Relaxed crystal structures

Be10Si3O16 (Pmn21), relaxed in r2SCAN:
{"group": "Pmn2_1", "cell": {"a": 5.538, "b": 19.085, "c": 4.477}, "sites": [["Si", "2a", 0, 0.9567, 0.9927], ["Si", "2a", 0, 0.2099, 0.993], ["Si", "2a", 0.5, 0.2958, 0.4993], ["Be", "4b", 0.2493, 0.0864, 0.9947], ["Be", "4b", 0.2508, 0.1667, 0.4947], ["Be", "4b", 0.2479, 0.3386, 1.0007], ["Be", "4b", 0.2477, 0.4193, 0.4979], ["Be", "2a", 0, 0.4597, 0.9961], ["Be", "2a", 0.5, 0.4595, 0.9982], ["O", "2a", 0, 0.0397, 0.9146], ["O", "2a", 0.5, 0.0549, 0.8538], ["O", "4b", 0.2267, 0.1659, 0.8572], ["O", "4b", 0.273, 0.0873, 0.357], ["O", "2a", 0, 0.2933, 0.9162], ["O", "2a", 0.5, 0.2131, 0.4158], ["O", "2a", 0.5, 0.3056, 0.8618], ["O", "2a", 0, 0.1983, 0.3539], ["O", "4b", 0.2692, 0.339, 0.3653], ["O", "4b", 0.2462, 0.4197, 0.8739], ["O", "2a", 0, 0.4585, 0.3736], ["O", "2a", 0.5, 0.4599, 0.3751]]}

Be2SiO4 (Pnnm), relaxed in r2SCAN:
{"group": "Pnnm", "cell": {"a": 9.534, "b": 4.067, "c": 2.635}, "sites": [["Si", "2a", 0, 0, 0], ["Be", "4g", 0.3169, -0.0137, 0], ["O", "4g", 0.1714, 0.243, 0], ["O", "4g", 0.4346, 0.2669, 0]]}

Be7Si2O11 (C222), relaxed in r2SCAN:
{"group": "C222", "cell": {"a": 3.869, "b": 42.58, "c": 3.869}, "sites": [["Be", "2a", 0, 0, 0], ["Be", "2c", 0.5, 0, 0.5], ["Si", "4g", 0, 0.5459, 0], ["Be", "4g", 0, 0.092, 0], ["Be", "4h", 0, 0.592, 0.5], ["Si", "4h", 0, 0.1381, 0.5], ["Be", "4g", 0, 0.184, 0], ["Be", "4h", 0, 0.684, 0.5], ["Be", "4g", 0, 0.7281, 0], ["Be", "4h", 0, 0.228, 0.5], ["O", "8l", 0.2643, 0.022, 0.2357], ["O", "8l", 0.2706, 0.0704, 0.7705], ["O", "8l", 0.2295, 0.1136, 0.2704], ["O", "8l", 0.2327, 0.1623, 0.7326], ["O", "8l", 0.2534, 0.2061, 0.2463], ["O", "4k", 0.25, 0.25, 0.7488]]}

Be7Si2O11 (Pna21), relaxed in r2SCAN:
{"group": "Pna2_1", "cell": {"a": 52.469, "b": 5.535, "c": 4.475}, "sites": [["Si", "4a", 0.2197, 0.875, 0.9927], ["Si", "4a", 0.1882, 0.375, 0.4927], ["Si", "4a", 0.1275, 0.875, 0.993], ["Si", "4a", 0.0963, 0.375, 0.499], ["Be", "4a", 0.2354, 0.1257, 0.4947], ["Be", "4a", 0.2354, 0.6243, 0.4947], ["Be", "4a", 0.1725, 0.1242, 0.9948], ["Be", "4a", 0.1725, 0.6258, 0.9948], ["Be", "4a", 0.1433, 0.1258, 0.4947], ["Be", "4a", 0.1433, 0.6242, 0.4947], ["Be", "4a", 0.0807, 0.1226, 0.0005], ["Be", "4a", 0.0807, 0.6274, 0.0005], ["Be", "4a", 0.0513, 0.1228, 0.4979], ["Be", "4a", 0.0513, 0.6272, 0.4978], ["Be", "4a", 0.0366, 0.8752, 0.996], ["Be", "4a", 0.0368, 0.3748, 0.9985], ["Be", "4a", 0.0073, 0.8749, 0.4969], ["Be", "4a", 0.0073, 0.3751, 0.4973], ["O", "4a", 0.2358, 0.1019, 0.8571], ["O", "4a", 0.2358, 0.648, 0.8571], ["O", "4a", 0.1895, 0.875, 0.9145], ["O", "4a", 0.2184, 0.375, 0.4147], ["O", "4a", 0.184, 0.375, 0.854], ["O", "4a", 0.2239, 0.875, 0.354], ["O", "4a", 0.1436, 0.1017, 0.8573], ["O", "4a", 0.1436, 0.6483, 0.8573], ["O", "4a", 0.1721, 0.1479, 0.3572], ["O", "4a", 0.1721, 0.6021, 0.3572], ["O", "4a", 0.0972, 0.875, 0.916], ["O", "4a", 0.1264, 0.375, 0.4159], ["O", "4a", 0.0927, 0.3751, 0.8617], ["O", "4a", 0.1318, 0.875, 0.3541], ["O", "4a", 0.0805, 0.1442, 0.3652], ["O", "4a", 0.0805, 0.6059, 0.3651], ["O", "4a", 0.0512, 0.1207, 0.8739], ["O", "4a", 0.0512, 0.6294, 0.8739], ["O", "4a", 0.0372, 0.8749, 0.3733], ["O", "4a", 0.0365, 0.3751, 0.3755], ["O", "4a", 0.0071, 0.8755, 0.8741], ["O", "4a", 0.0072, 0.3745, 0.8748]]}

Be2SiO4 (Pnma), no spin, relaxed in r2SCAN:
{"group": "Pnma", "cell": {"a": 9.542, "b": 5.656, "c": 4.527}, "sites": [["Be", "8d", 0.1687, 0.5002, 0.3326], ["Si", "4c", 0.4139, 0.25, 0.3266], ["O", "8d", 0.3272, 0.0261, 0.192], ["O", "4c", 0.0786, 0.25, 0.2588], ["O", "4c", 0.1079, 0.75, 0.1852]]}

Be7Si2O11 (P21), relaxed in r2SCAN:
{"group": "P2_1", "cell": {"a": 26.468, "b": 4.462, "c": 5.498, "beta": 94.14}, "sites": [["Si", "2a", 0.2788, 0.499, 0.4659], ["Si", "2a", 0.3431, 0.0013, 0.9862], ["Si", "2a", 0.3755, 0.5012, 0.7152], ["Si", "2a", 0.4403, 0.9929, 0.2346], ["Be", "2a", 0.0145, 0.4983, 0.6301], ["Be", "2a", 0.0145, 0.4983, 0.1299], ["Be", "2a", 0.0731, 0.9983, 0.6503], ["Be", "2a", 0.0731, 0.9983, 0.1506], ["Be", "2a", 0.1021, 0.4979, 0.9101], ["Be", "2a", 0.1021, 0.4983, 0.4105], ["Be", "2a", 0.1606, 0.9971, 0.9309], ["Be", "2a", 0.1611, 0.9995, 0.4314], ["Be", "2a", 0.1899, 0.4985, 0.6927], ["Be", "2a", 0.1894, 0.4991, 0.1877], ["Be", "2a", 0.249, 0.0014, 0.7166], ["Be", "2a", 0.2486, 0.0018, 0.2092], ["Be", "2a", 0.4702, 0.4953, 0.9852], ["Be", "2a", 0.4701, 0.4968, 0.4886], ["O", "2a", 0.0143, 0.8755, 0.6299], ["O", "2a", 0.0143, 0.8755, 0.1301], ["O", "2a", 0.0733, 0.3755, 0.6508], ["O", "2a", 0.0733, 0.3755, 0.1499], ["O", "2a", 0.1018, 0.8751, 0.9103], ["O", "2a", 0.1022, 0.8759, 0.4108], ["O", "2a", 0.1613, 0.3742, 0.9303], ["O", "2a", 0.1602, 0.3766, 0.4305], ["O", "2a", 0.1901, 0.8747, 0.6965], ["O", "2a", 0.1897, 0.8749, 0.1869], ["O", "2a", 0.2478, 0.3657, 0.6898], ["O", "2a", 0.2473, 0.3669, 0.2251], ["O", "2a", 0.2725, 0.8622, 0.4699], ["O", "2a", 0.283, 0.9222, 0.9821], ["O", "2a", 0.338, 0.4033, 0.4807], ["O", "2a", 0.3512, 0.3568, 0.9514], ["O", "2a", 0.4473, 0.3551, 0.2296], ["O", "2a", 0.4353, 0.4216, 0.7176], ["O", "2a", 0.3809, 0.9013, 0.2196], ["O", "2a", 0.3674, 0.8569, 0.7505], ["O", "2a", 0.4725, 0.8571, 0.017], ["O", "2a", 0.4724, 0.8599, 0.4723]]}
